Relaxed structures: P-3m1 SnSe2(0001) on I4/mmm RbAgO(100)

9 cells of SnSe2(0001) on 2 of RbAgO(100), with [2-1-10] along [001]; the film is strained by +0.1% and −0.1% in the plane and +0.2% along its normal. The learned potential PET-MAD placed the film on the substrate, for up to three pairs of terminations. DFT then relaxed up to 6 Å on each side of the interface, with the rest of the substrate held and the rest of the film rigid, and the same atoms of each slab alone.

The interface (32 Ag, 32 O, 32 Rb, 72 Se and 36 Sn atoms), relaxed in r2SCAN+rVV10:
204
Lattice="-11.4913 0 0 -5.7457 -9.9676 0 0 0 60.48" pbc="T T F"
Rb -8.62 -4.985 7.205
Rb -2.874 -4.985 7.205
O -11.491 -4.981 7.557
O -5.745 -4.981 7.557
Ag -11.489 -6.444 8.973
Ag -5.744 -6.444 8.973
Ag -11.495 -3.514 8.968
Ag -5.75 -3.514 8.968
Rb -14.362 -8.111 10.409
Rb -8.616 -8.111 10.409
O -11.49 -7.859 10.44
O -5.745 -7.859 10.44
O -11.494 -2.109 10.444
O -5.748 -2.109 10.444
Rb -8.623 -1.861 10.415
Rb -2.878 -1.861 10.415
Ag -11.492 -6.435 11.897
Ag -5.746 -6.435 11.897
Ag -11.494 -3.531 11.899
Ag -5.748 -3.531 11.899
Rb -5.747 -0.001 12.163
Rb -0.001 -0.001 12.163
O -8.621 0 12.454
O -2.875 0 12.454
O -11.494 -4.984 13.339
O -5.748 -4.984 13.339
Rb -8.618 -4.984 13.505
Rb -2.873 -4.984 13.505
Ag -14.364 -8.514 13.912
Ag -8.618 -8.514 13.912
Ag -8.618 -1.453 13.912
Ag -2.873 -1.453 13.912
O -14.364 -7.074 15.365
O -8.618 -7.074 15.365
Rb -11.491 -6.844 15.365
Rb -5.746 -6.844 15.365
Rb -11.491 -3.123 15.365
Rb -5.746 -3.123 15.365
O -8.618 -2.893 15.365
O -2.873 -2.893 15.365
Ag -14.364 -8.514 16.819
Ag -8.618 -8.514 16.819
Ag -8.618 -1.453 16.819
Ag -2.873 -1.453 16.819
Rb -8.618 -4.984 17.226
Rb -2.873 -4.984 17.226
O -11.491 -4.984 17.456
O -5.746 -4.984 17.456
O -8.618 0 18.259
O -2.873 0 18.259
Rb -5.746 0 18.489
Rb 0 0 18.489
Ag -11.491 -6.437 18.896
Ag -5.746 -6.437 18.896
Ag -11.491 -3.53 18.896
Ag -5.746 -3.53 18.896
Rb -14.364 -8.107 20.349
Rb -8.618 -8.107 20.349
O -11.491 -7.877 20.349
O -5.746 -7.877 20.349
O -11.491 -2.091 20.349
O -5.746 -2.091 20.349
Rb -8.618 -1.86 20.349
Rb -2.873 -1.86 20.349
Ag -11.491 -6.437 21.803
Ag -5.746 -6.437 21.803
Ag -11.491 -3.53 21.803
Ag -5.746 -3.53 21.803
Rb -11.492 -9.966 22.193
Rb -0.001 -0.001 22.192
O -8.618 0 22.366
O -2.873 0 22.365
O -11.496 -4.984 23.259
O -5.751 -4.984 23.257
Rb -8.629 -4.985 23.542
Rb -2.875 -4.985 23.536
Ag -14.371 -8.517 23.801
Ag -8.622 -8.518 23.802
Ag -8.623 -1.451 23.801
Ag -2.876 -1.452 23.8
O -14.382 -7.101 25.253
O -8.624 -7.104 25.256
Rb -11.508 -6.855 25.348
Rb -5.76 -6.852 25.314
Rb -11.506 -3.114 25.347
Rb -5.757 -3.11 25.312
O -8.627 -2.866 25.255
O -2.883 -2.869 25.251
Ag -14.434 -8.521 26.71
Ag -8.64 -8.528 26.709
Ag -2.911 -1.451 26.71
Ag -8.668 -1.444 26.71
O -14.459 -9.966 28.112
O -2.945 -0.005 28.112
Rb -5.82 -9.734 28.738
Rb -5.823 -0.228 28.723
Se -15.489 -8.289 31.518
Se -11.657 -8.26 31.536
Se -7.824 -8.294 31.512
Se -13.569 -4.954 31.526
Se -9.748 -4.955 31.521
Se -5.911 -4.963 31.496
Se -7.829 -1.638 31.511
Se -3.993 -1.641 31.519
Se -11.66 -1.664 31.561
Sn -13.576 -9.401 33.104
Sn -9.748 -9.399 33.106
Sn -5.917 -9.386 33.129
Sn -7.827 -6.073 33.084
Sn -4.007 -6.07 33.092
Sn -11.662 -6.048 33.125
Sn -9.735 -2.763 33.127
Sn -2.096 -2.765 33.134
Sn -5.919 -2.747 33.089
Se -13.589 -7.185 34.666
Se -9.745 -7.184 34.665
Se -5.925 -7.17 34.676
Se -11.666 -3.854 34.701
Se -7.824 -3.869 34.673
Se -4.023 -3.866 34.678
Se -9.745 -0.54 34.679
Se -5.922 -0.538 34.671
Se -2.099 -0.54 34.682
Se -15.473 -8.27 37.733
Se -11.643 -8.27 37.733
Se -7.812 -8.27 37.733
Se -13.558 -4.948 37.733
Se -9.728 -4.948 37.733
Se -5.897 -4.948 37.733
Se -11.643 -1.625 37.733
Se -7.812 -1.625 37.733
Se -3.982 -1.625 37.733
Sn -13.56 -9.376 39.312
Sn -9.73 -9.376 39.312
Sn -5.899 -9.376 39.312
Sn -11.645 -6.054 39.312
Sn -7.814 -6.054 39.312
Sn -3.984 -6.054 39.312
Sn -9.73 -2.731 39.312
Sn -5.899 -2.731 39.312
Sn -2.069 -2.731 39.312
Se -13.559 -7.164 40.886
Se -9.729 -7.164 40.886
Se -5.898 -7.164 40.886
Se -11.644 -3.841 40.886
Se -7.814 -3.841 40.886
Se -3.983 -3.841 40.886
Se -9.729 -0.519 40.886
Se -5.898 -0.519 40.886
Se -2.068 -0.519 40.886
Se -15.473 -8.27 43.966
Se -11.643 -8.27 43.966
Se -7.812 -8.27 43.966
Se -13.558 -4.948 43.966
Se -9.728 -4.948 43.966
Se -5.897 -4.948 43.966
Se -11.643 -1.625 43.966
Se -7.812 -1.625 43.966
Se -3.982 -1.625 43.966
Sn -13.56 -9.376 45.545
Sn -9.73 -9.376 45.545
Sn -5.899 -9.376 45.545
Sn -11.645 -6.054 45.545
Sn -7.814 -6.054 45.545
Sn -3.984 -6.054 45.545
Sn -9.73 -2.731 45.545
Sn -5.899 -2.731 45.545
Sn -2.069 -2.731 45.545
Se -13.559 -7.164 47.119
Se -9.729 -7.164 47.119
Se -5.898 -7.164 47.119
Se -11.644 -3.841 47.119
Se -7.814 -3.841 47.119
Se -3.983 -3.841 47.119
Se -9.729 -0.519 47.119
Se -5.898 -0.519 47.119
Se -2.068 -0.519 47.119
Se -15.466 -8.27 50.156
Se -11.636 -8.27 50.156
Se -7.805 -8.27 50.156
Se -13.551 -4.947 50.156
Se -9.72 -4.947 50.156
Se -5.89 -4.947 50.156
Se -11.636 -1.625 50.156
Se -7.805 -1.625 50.156
Se -3.975 -1.625 50.156
Sn -13.552 -9.377 51.732
Sn -9.722 -9.377 51.732
Sn -5.891 -9.377 51.732
Sn -11.637 -6.055 51.732
Sn -7.807 -6.055 51.732
Sn -3.976 -6.055 51.732
Sn -9.722 -2.732 51.732
Sn -5.891 -2.732 51.732
Sn -2.061 -2.732 51.732
Se -13.553 -7.163 53.296
Se -9.723 -7.163 53.296
Se -5.892 -7.163 53.296
Se -11.638 -3.841 53.296
Se -7.808 -3.841 53.296
Se -3.977 -3.841 53.296
Se -9.723 -0.518 53.296
Se -5.892 -0.518 53.296
Se -2.062 -0.518 53.296

The strained slab of P-3m1 SnSe2(0001) alone (72 Se and 36 Sn atoms), relaxed in r2SCAN+rVV10:
108
Lattice="-11.4913 0 0 -5.7457 -9.9676 0 0 0 35.84" pbc="T T F"
Se -15.503 -8.278 7.052
Se -11.672 -8.278 7.052
Se -7.842 -8.278 7.052
Se -13.588 -4.956 7.052
Se -9.757 -4.956 7.051
Se -5.927 -4.956 7.052
Se -11.672 -1.633 7.052
Se -7.842 -1.634 7.052
Se -4.012 -1.633 7.052
Sn -13.587 -9.388 8.62
Sn -9.757 -9.388 8.62
Sn -5.927 -9.388 8.62
Sn -11.672 -6.065 8.62
Sn -7.842 -6.065 8.62
Sn -4.011 -6.065 8.62
Sn -9.757 -2.743 8.62
Sn -5.926 -2.743 8.62
Sn -2.096 -2.743 8.62
Se -13.59 -7.173 10.193
Se -9.759 -7.173 10.194
Se -5.929 -7.173 10.194
Se -11.675 -3.85 10.194
Se -7.844 -3.85 10.194
Se -4.014 -3.85 10.194
Se -9.759 -0.528 10.193
Se -5.929 -0.528 10.194
Se -2.099 -0.528 10.194
Se -15.511 -8.284 13.226
Se -11.681 -8.284 13.226
Se -7.85 -8.284 13.226
Se -13.596 -4.961 13.226
Se -9.765 -4.961 13.226
Se -5.935 -4.961 13.226
Se -11.681 -1.639 13.226
Se -7.85 -1.639 13.226
Se -4.02 -1.639 13.226
Sn -13.598 -9.389 14.804
Sn -9.768 -9.389 14.804
Sn -5.937 -9.389 14.804
Sn -11.683 -6.067 14.804
Sn -7.852 -6.067 14.804
Sn -4.022 -6.067 14.804
Sn -9.768 -2.744 14.804
Sn -5.937 -2.744 14.804
Sn -2.107 -2.744 14.804
Se -13.597 -7.177 16.378
Se -9.767 -7.177 16.378
Se -5.936 -7.177 16.378
Se -11.682 -3.854 16.378
Se -7.851 -3.854 16.378
Se -4.021 -3.854 16.378
Se -9.767 -0.532 16.378
Se -5.936 -0.532 16.378
Se -2.106 -0.532 16.378
Se -15.511 -8.284 19.459
Se -11.681 -8.284 19.459
Se -7.85 -8.284 19.459
Se -13.596 -4.961 19.459
Se -9.765 -4.961 19.459
Se -5.935 -4.961 19.459
Se -11.681 -1.639 19.459
Se -7.85 -1.639 19.459
Se -4.02 -1.639 19.459
Sn -13.598 -9.389 21.037
Sn -9.768 -9.389 21.037
Sn -5.937 -9.389 21.037
Sn -11.683 -6.067 21.037
Sn -7.852 -6.067 21.037
Sn -4.022 -6.067 21.037
Sn -9.768 -2.744 21.037
Sn -5.937 -2.744 21.037
Sn -2.107 -2.744 21.037
Se -13.597 -7.177 22.611
Se -9.767 -7.177 22.611
Se -5.936 -7.177 22.611
Se -11.682 -3.854 22.611
Se -7.851 -3.854 22.611
Se -4.021 -3.854 22.611
Se -9.767 -0.532 22.611
Se -5.936 -0.532 22.611
Se -2.106 -0.532 22.611
Se -15.504 -8.283 25.648
Se -11.673 -8.283 25.648
Se -7.843 -8.283 25.648
Se -13.589 -4.96 25.648
Se -9.758 -4.96 25.648
Se -5.928 -4.96 25.648
Se -11.673 -1.638 25.648
Se -7.843 -1.638 25.648
Se -4.013 -1.638 25.648
Sn -13.59 -9.391 27.224
Sn -9.76 -9.391 27.224
Sn -5.929 -9.391 27.224
Sn -11.675 -6.068 27.224
Sn -7.844 -6.068 27.224
Sn -4.014 -6.068 27.224
Sn -9.76 -2.745 27.224
Sn -5.929 -2.745 27.224
Sn -2.099 -2.745 27.224
Se -13.591 -7.177 28.789
Se -9.761 -7.177 28.789
Se -5.93 -7.177 28.789
Se -11.676 -3.854 28.789
Se -7.845 -3.854 28.789
Se -4.015 -3.854 28.789
Se -9.761 -0.531 28.789
Se -5.93 -0.531 28.789
Se -2.1 -0.531 28.789
